Relaxed structures from a DFT study of these cases:
- HfCl4 adsorbed on a full inhibitor layer of acetylacetone (enol) (bound by Hacac → C5H7O2* + ½ H2; 2.4 per nm²) on bare Pt(111)
- the reaction [C5H6O2]H* + HfCl4 → [C5H6O2]HfCl3* + HCl at a full inhibitor layer of acetylacetone (enol) (bound by Hacac → C5H7O2* + ½ H2; 2.4 per nm²) on bare Pt(111)
- the reaction HfCl4 → HfCl3* + Cl* at a full inhibitor layer of acetylacetone (enol) (bound by Hacac → C5H7O2* + ½ H2; 2.4 per nm²) on bare Pt(111)
- HfCl4 adsorbed on a full inhibitor layer of acetylacetone (enol) (bound by Hacac → C5H7O2* + ½ H2; 2.4 per nm²), less one molecule per cell, on bare Pt(111)
- the reaction HfCl4 → HfCl3* + Cl* at a full inhibitor layer of acetylacetone (enol) (bound by Hacac → C5H7O2* + ½ H2; 2.4 per nm²), less one molecule per cell, on bare Pt(111)

They can include metastable forms and reference structures, such as a clean host or a free molecule. Learned potentials proposed many of the starting structures, and made any amorphous part.

A slab (C15Cl4H21HfO6Pt100), relaxed in r2SCAN+rVV10 with the first 50 atoms held:
147
Lattice="13.878 0 0 -6.939 12.0187 0 0 0 25" pbc="T T F"
Pt 0 1.602 6
Pt 2.776 1.602 6
Pt 5.551 1.602 6
Pt 8.327 1.602 6
Pt 11.102 1.602 6
Pt -1.388 4.006 6
Pt 1.388 4.006 6
Pt 4.163 4.006 6
Pt 6.939 4.006 6
Pt 9.715 4.006 6
Pt -2.776 6.41 6
Pt 0 6.41 6
Pt 2.776 6.41 6
Pt 5.551 6.41 6
Pt 8.327 6.41 6
Pt -4.163 8.814 6
Pt -1.388 8.814 6
Pt 1.388 8.814 6
Pt 4.163 8.814 6
Pt 6.939 8.814 6
Pt -5.551 11.217 6
Pt -2.776 11.217 6
Pt 0 11.217 6
Pt 2.776 11.217 6
Pt 5.551 11.217 6
Pt 1.388 0.801 8.266
Pt 4.163 0.801 8.266
Pt 6.939 0.801 8.266
Pt 9.715 0.801 8.266
Pt 12.49 0.801 8.266
Pt 0 3.205 8.266
Pt 2.776 3.205 8.266
Pt 5.551 3.205 8.266
Pt 8.327 3.205 8.266
Pt 11.102 3.205 8.266
Pt -1.388 5.609 8.266
Pt 1.388 5.609 8.266
Pt 4.163 5.609 8.266
Pt 6.939 5.609 8.266
Pt 9.715 5.609 8.266
Pt -2.776 8.012 8.266
Pt 0 8.012 8.266
Pt 2.776 8.012 8.266
Pt 5.551 8.012 8.266
Pt 8.327 8.012 8.266
Pt -4.163 10.416 8.266
Pt -1.388 10.416 8.266
Pt 1.388 10.416 8.266
Pt 4.163 10.416 8.266
Pt 6.939 10.416 8.266
Pt 8.324 0.006 10.541
Pt 11.112 0.017 10.476
Pt -1.391 2.425 10.533
Pt 1.407 2.385 10.528
Pt 6.945 2.386 10.514
Pt 9.711 2.409 10.529
Pt -0.019 4.789 10.523
Pt 2.774 4.804 10.492
Pt 5.556 4.791 10.486
Pt 8.353 4.795 10.512
Pt -4.147 7.19 10.521
Pt -1.398 7.19 10.506
Pt 1.411 7.225 10.542
Pt 4.18 7.209 10.501
Pt 6.943 7.19 10.521
Pt -5.531 9.634 10.513
Pt -2.757 9.607 10.481
Pt 2.769 9.616 10.539
Pt 5.561 9.622 10.486
Pt -6.917 12.017 10.529
Pt -1.357 12.001 10.52
Pt 2.778 0.001 10.554
Pt 4.157 2.392 10.562
Pt -2.765 4.799 10.588
Pt 0.041 9.613 10.556
Pt 1.365 3.988 12.743
Pt -0.004 6.41 12.74
Pt -1.383 8.791 12.742
Pt -2.734 11.169 12.742
Pt 5.586 1.543 12.813
Pt -0.033 1.605 12.766
Pt 11.093 1.593 12.812
Pt 4.183 3.884 12.752
Pt 6.945 3.996 12.775
Pt 2.723 6.432 12.753
Pt 8.373 6.411 12.805
Pt 5.661 6.451 12.764
Pt -4.141 8.799 12.763
Pt 4.211 8.842 12.753
Pt 6.977 8.827 12.753
Pt 5.544 11.231 12.775
Pt 2.822 11.263 12.751
Pt 2.765 1.556 12.936
Pt 8.345 1.603 12.903
Pt 9.671 3.978 12.898
Pt -2.784 6.411 12.928
Pt -5.556 11.183 12.928
Pt 0.015 11.214 12.935
Pt -1.428 3.982 12.983
Pt 1.418 8.818 12.98
Cl 4.308 5.508 14.579
C 2.637 1.504 15.028
C -2.786 6.437 15.031
C -0.069 11.018 15.028
Hf 7.893 3.236 15.119
C -1.661 4.165 15.127
C 1.295 8.888 15.138
C -5.594 11.333 15.085
H 11.23 3.725 15.249
H -0.946 10.409 15.232
H -6.515 11.898 15.205
C 2.56 0.089 15.289
H 1.726 2.051 15.257
C -1.646 5.609 15.302
H 10.141 5.984 15.3
H 0.364 8.354 15.313
C 1.173 10.331 15.262
H 3.528 1.966 15.445
H -2.682 7.455 15.4
H 6.115 9.782 15.422
H 12.494 1.454 15.496
H -0.117 12.005 15.477
O 2.211 11.043 15.604
O -0.558 6.18 15.742
C -5.624 9.977 15.67
H 2.983 10.388 15.717
O -3.307 11.498 15.708
C -0.593 3.426 15.816
H 1.993 6.23 15.803
C 2.462 8.309 15.845
H 6.983 8.273 15.841
H -3.587 10.507 15.836
H 0.112 5.409 15.896
O 3.513 8.953 15.97
O -4.564 9.398 15.968
C 6.938 9.352 15.993
Cl 5.975 2.33 16.146
O 0.485 3.978 16.106
Cl 7.858 5.391 16.102
C -0.875 2.035 16.271
Cl 9.568 2.181 16.408
C 2.293 6.992 16.523
H 0.04 1.553 16.607
H 3.219 6.696 17.008
H 12.309 2.099 17.116
H 6.747 9.524 17.059
H 1.49 7.079 17.261
